Relaxed structures: P4/nmm CaHBr(001) on P-3m1 CaMg2Sb2(0001)

6 cells of CaHBr(001) on 5 of CaMg2Sb2(0001), with [010] along [1-100]; the film is strained by +4.9% and +0.9% in the plane and −5.3% along its normal. The learned potential PET-MAD placed the film on the substrate, for up to three pairs of terminations. DFT then relaxed up to 6 Å on each side of the interface, with the rest of the substrate held and the rest of the film rigid, and the same atoms of each slab alone.

The interface (36 Br, 51 Ca, 36 H, 30 Mg and 30 Sb atoms), relaxed in r2SCAN+rVV10:
183
Lattice="0 8.0572 0 -11.6295 -4.0286 0 0 0 56" pbc="T T F"
Mg -9.306 -2.681 6.507
Mg -6.981 1.347 6.507
Mg -2.329 1.347 6.507
Mg -4.655 5.376 6.507
Mg -0.003 5.376 6.507
Sb -6.979 -1.34 7.101
Sb -9.305 2.689 7.101
Sb -4.653 2.689 7.101
Sb -0.001 2.689 7.101
Sb -2.327 6.717 7.101
Ca -11.626 -4.027 9.058
Ca -9.3 0.002 9.058
Ca -4.648 0.002 9.058
Ca -6.974 4.031 9.058
Ca -2.322 4.031 9.058
Sb -9.304 -2.686 10.884
Sb -6.978 1.343 10.884
Sb -2.326 1.343 10.884
Sb -4.652 5.371 10.884
Sb 0 5.371 10.884
Mg -6.978 -1.343 11.812
Mg -9.304 2.686 11.812
Mg -4.652 2.686 11.812
Mg 0 2.686 11.812
Mg -2.326 6.714 11.812
Mg -9.304 -2.686 13.79
Mg -6.978 1.343 13.79
Mg -2.326 1.343 13.79
Mg -4.652 5.371 13.79
Mg 0 5.371 13.79
Sb -6.978 -1.343 14.717
Sb -9.304 2.686 14.717
Sb -4.652 2.686 14.717
Sb 0 2.686 14.717
Sb -2.326 6.714 14.717
Ca -9.304 0 16.57
Ca -4.652 0 16.57
Ca 0 0 16.57
Ca -6.978 4.029 16.57
Ca -2.326 4.029 16.57
Sb -9.304 -2.686 18.422
Sb -6.978 1.343 18.422
Sb -2.326 1.343 18.422
Sb -4.652 5.371 18.422
Sb 0 5.371 18.422
Mg -6.978 -1.343 19.35
Mg -9.304 2.686 19.35
Mg -4.652 2.686 19.35
Mg 0 2.686 19.35
Mg -2.326 6.714 19.35
Mg -9.304 -2.686 21.328
Mg -6.978 1.343 21.328
Mg -2.326 1.343 21.328
Mg -4.652 5.371 21.328
Mg 0 5.371 21.328
Sb 0 2.685 22.25
Sb -6.979 -1.344 22.251
Sb -9.303 2.682 22.262
Sb -4.65 2.684 22.253
Sb -2.328 6.712 22.258
Ca -9.304 -0.026 24.089
Ca -4.654 -0.002 24.089
Ca -0.005 0.014 24.088
Ca -6.971 4.037 24.088
Ca -2.329 4.013 24.09
Sb -6.936 1.343 25.998
Sb -2.295 1.339 26.037
Sb -4.698 5.369 26.016
Sb -0.019 5.372 25.986
Sb -9.317 -2.69 26.053
Mg -9.29 2.674 26.572
Mg -2.363 6.713 26.629
Mg -11.621 -1.324 26.715
Mg -7.008 -1.325 26.709
Mg -4.612 2.696 26.688
Br -7.53 -0.951 29.534
Br -11.458 -0.946 29.54
Br -3.748 3.071 29.534
Br -3.639 -0.949 29.559
Br -11.434 3.1 29.612
Br -7.603 3.092 29.593
Ca -9.506 -2.97 30.786
Ca -9.507 1.091 30.849
Ca -5.632 1.072 30.823
Ca -1.756 1.059 30.79
Ca -5.628 5.092 30.8
Ca -1.752 5.113 30.839
H -9.504 -0.942 32.046
H -1.763 3.085 32.049
H -11.446 -2.936 32.063
H -5.625 -0.946 32.059
H -11.446 1.051 32.069
H -7.567 1.053 32.065
H -3.692 1.073 32.059
H -9.506 3.085 32.092
H -5.63 3.083 32.072
H -7.567 5.114 32.061
H -3.694 5.087 32.059
H -1.756 7.112 32.085
Ca -11.446 -0.953 33.329
Ca -7.567 -0.952 33.328
Ca -3.692 -0.944 33.319
Ca -11.446 3.095 33.31
Ca -7.568 3.091 33.312
Ca -3.694 3.08 33.326
Br -9.507 -2.96 34.553
Br -9.507 1.069 34.553
Br -5.63 1.069 34.553
Br -1.754 1.069 34.553
Br -5.63 5.097 34.553
Br -1.754 5.097 34.553
Br -11.445 -0.946 37.04
Br -7.569 -0.946 37.04
Br -3.692 -0.946 37.04
Br -11.445 3.083 37.04
Br -7.569 3.083 37.04
Br -3.692 3.083 37.04
Ca -9.507 -2.959 38.276
Ca -9.507 1.069 38.276
Ca -5.63 1.069 38.276
Ca -1.754 1.069 38.276
Ca -5.63 5.098 38.276
Ca -1.754 5.098 38.276
H -11.445 -2.959 39.528
H -9.507 -0.945 39.53
H -5.631 -0.945 39.53
H -11.445 1.069 39.528
H -7.568 1.069 39.528
H -3.692 1.069 39.528
H -9.507 3.083 39.53
H -5.631 3.083 39.53
H -1.754 3.083 39.53
H -7.568 5.098 39.528
H -3.692 5.098 39.528
H -1.754 7.112 39.53
Ca -11.445 -0.946 40.782
Ca -7.569 -0.946 40.782
Ca -3.692 -0.946 40.782
Ca -11.445 3.083 40.782
Ca -7.569 3.083 40.782
Ca -3.692 3.083 40.782
Br -9.507 -2.96 42.018
Br -9.507 1.069 42.018
Br -5.63 1.069 42.018
Br -1.754 1.069 42.018
Br -5.63 5.097 42.018
Br -1.754 5.097 42.018
Br -11.445 -0.946 44.506
Br -7.569 -0.946 44.506
Br -3.692 -0.946 44.506
Br -11.445 3.083 44.506
Br -7.569 3.083 44.506
Br -3.692 3.083 44.506
Ca -9.51 -2.956 45.73
Ca -9.51 1.072 45.73
Ca -5.634 1.072 45.73
Ca -1.757 1.072 45.73
Ca -5.634 5.101 45.73
Ca -1.757 5.101 45.73
H -11.447 -2.957 46.983
H -9.508 -0.941 46.988
H -5.632 -0.941 46.988
H -11.447 1.072 46.983
H -7.571 1.072 46.983
H -3.694 1.072 46.983
H -9.508 3.087 46.988
H -5.632 3.087 46.988
H -1.756 3.087 46.988
H -7.571 5.1 46.983
H -3.694 5.1 46.983
H -1.756 7.116 46.988
Ca -11.445 -0.942 48.237
Ca -7.569 -0.942 48.237
Ca -3.692 -0.942 48.237
Ca -11.445 3.086 48.237
Ca -7.569 3.086 48.237
Ca -3.692 3.086 48.237
Br -9.508 -2.956 49.535
Br -9.508 1.073 49.535
Br -5.631 1.073 49.535
Br -1.755 1.073 49.535
Br -5.631 5.101 49.535
Br -1.755 5.101 49.535

The strained slab of P4/nmm CaHBr(001) alone (36 Br, 36 Ca and 36 H atoms), relaxed in r2SCAN+rVV10:
108
Lattice="0 8.0572 0 -11.6295 -4.0286 0 0 0 33.6" pbc="T T F"
Br -11.445 -0.955 6.796
Br -7.57 -0.958 6.794
Br -3.693 -0.955 6.793
Br -11.444 3.074 6.791
Br -7.566 3.073 6.791
Br -3.69 3.073 6.793
Ca -9.505 -2.971 8.094
Ca -9.505 1.061 8.096
Ca -5.628 1.06 8.095
Ca -1.751 1.058 8.094
Ca -5.629 5.087 8.095
Ca -1.753 5.089 8.095
H -11.444 -2.968 9.343
H -9.506 -0.957 9.348
H -5.629 -0.957 9.349
H -11.444 1.059 9.342
H -7.568 1.06 9.343
H -3.691 1.061 9.343
H -9.504 3.071 9.349
H -5.627 3.071 9.349
H -1.751 3.072 9.348
H -7.568 5.087 9.344
H -3.691 5.087 9.343
H -1.752 7.1 9.349
Ca -11.444 -0.957 10.603
Ca -7.567 -0.957 10.602
Ca -3.69 -0.956 10.603
Ca -11.443 3.072 10.604
Ca -7.566 3.073 10.605
Ca -3.689 3.072 10.603
Br -9.504 -2.975 11.828
Br -9.504 1.053 11.828
Br -5.627 1.053 11.828
Br -1.751 1.053 11.828
Br -5.627 5.082 11.828
Br -1.751 5.082 11.828
Br -11.442 -0.961 14.315
Br -7.565 -0.961 14.315
Br -3.689 -0.961 14.315
Br -11.442 3.068 14.315
Br -7.565 3.068 14.315
Br -3.689 3.068 14.315
Ca -9.503 -2.975 15.551
Ca -9.503 1.054 15.551
Ca -5.627 1.054 15.551
Ca -1.75 1.054 15.551
Ca -5.627 5.082 15.551
Ca -1.75 5.082 15.551
H -11.441 -2.974 16.803
H -9.504 -0.96 16.805
H -5.627 -0.96 16.805
H -11.441 1.054 16.803
H -7.565 1.054 16.803
H -3.689 1.054 16.803
H -9.504 3.068 16.805
H -5.627 3.068 16.805
H -1.751 3.068 16.805
H -7.565 5.083 16.803
H -3.689 5.083 16.803
H -1.751 7.097 16.805
Ca -11.442 -0.961 18.057
Ca -7.565 -0.961 18.057
Ca -3.689 -0.961 18.057
Ca -11.442 3.068 18.057
Ca -7.565 3.068 18.057
Ca -3.689 3.068 18.057
Br -9.504 -2.975 19.293
Br -9.504 1.053 19.293
Br -5.627 1.053 19.293
Br -1.751 1.053 19.293
Br -5.627 5.082 19.293
Br -1.751 5.082 19.293
Br -11.442 -0.961 21.78
Br -7.565 -0.961 21.78
Br -3.689 -0.961 21.78
Br -11.442 3.068 21.78
Br -7.565 3.068 21.78
Br -3.689 3.068 21.78
Ca -9.507 -2.971 23.005
Ca -9.507 1.057 23.005
Ca -5.63 1.057 23.005
Ca -1.754 1.057 23.005
Ca -5.63 5.086 23.005
Ca -1.754 5.086 23.005
H -11.444 -2.972 24.258
H -9.505 -0.957 24.263
H -5.629 -0.957 24.263
H -11.444 1.056 24.258
H -7.567 1.056 24.258
H -3.691 1.056 24.258
H -9.505 3.072 24.263
H -5.629 3.072 24.263
H -1.752 3.072 24.263
H -7.567 5.085 24.258
H -3.691 5.085 24.258
H -1.752 7.101 24.263
Ca -11.442 -0.958 25.511
Ca -7.565 -0.958 25.511
Ca -3.689 -0.958 25.511
Ca -11.442 3.071 25.511
Ca -7.565 3.071 25.511
Ca -3.689 3.071 25.511
Br -9.505 -2.971 26.809
Br -9.505 1.057 26.809
Br -5.628 1.057 26.809
Br -1.752 1.057 26.809
Br -5.628 5.086 26.809
Br -1.752 5.086 26.809
